Relaxed structures from a DFT study of gaseous c-C3F6; name: hexafluorocyclopropane

They can include metastable forms and fragments. An ion may have rearranged or come apart. Learned potentials proposed many of the starting structures.

The neutral form of the molecule with SMILES FC1(F)C(F)(F)C1(F)F (3 C and 6 F atoms, singlet), relaxed in ωB97X-D3(BJ):
9
pbc="F F F"
F 1.381 -0.982 -0.989
C 0.693 -0.537 0.061
F 1.173 -0.998 1.213
C -0.809 -0.334 -0.077
F -1.591 -0.624 0.96
F -1.392 -0.607 -1.242
C 0.116 0.871 0.016
F 0.318 1.611 -1.072
F 0.112 1.6 1.13

The cation of the molecule with SMILES FC1(F)C(F)(F)C1(F)F (3 C and 6 F atoms, charge +1, doublet), relaxed in ωB97X-D3(BJ):
9
pbc="F F F"
F 1.573 -0.958 -0.947
C 1.122 -0.395 0.097
F 1.366 -0.962 1.205
C -1.185 -0.105 -0.096
F -1.738 -0.573 0.946
F -1.584 -0.561 -1.21
C 0.089 0.707 0.001
F 0.27 1.412 -1.103
F 0.087 1.434 1.106

The anion of the molecule with SMILES FC1(F)C(F)(F)C1(F)F (3 C and 6 F atoms, charge -1, doublet), relaxed in ωB97X-D3(BJ):
9
pbc="F F F"
F 0.26 1.726 1.091
C 0.058 0.828 0.003
F -0.016 1.753 -1.076
C 0.682 -0.463 -0.093
F 1.293 -0.96 -1.28
F 1.573 -0.987 0.887
C -0.74 -0.365 0.09
F -1.692 -0.754 -0.895
F -1.418 -0.778 1.273

The neutral form of the molecule with SMILES F[C]1C(F)(F)C1(F)F (3 C and 5 F atoms, doublet), relaxed in ωB97X-D3(BJ):
8
pbc="F F F"
F 1.725 -1.222 0.258
C 0.721 -0.647 -0.365
C 0.241 0.745 -0.231
F 0.676 1.517 0.769
F -0.035 1.482 -1.309
C -0.662 -0.459 0.122
F -0.957 -0.666 1.408
F -1.709 -0.75 -0.653

The anion of the molecule with SMILES F[C]1C(F)(F)C1(F)F (3 C and 5 F atoms, charge -1, singlet), relaxed in ωB97X-D3(BJ):
8
pbc="F F F"
F 2.109 -0.88 -0.117
C 0.837 -0.395 -0.3
C 0.087 0.754 -0.152
F 0.109 1.66 0.939
F -0.28 1.636 -1.196
C -0.468 -0.608 0.095
F -0.932 -0.901 1.402
F -1.462 -1.264 -0.671
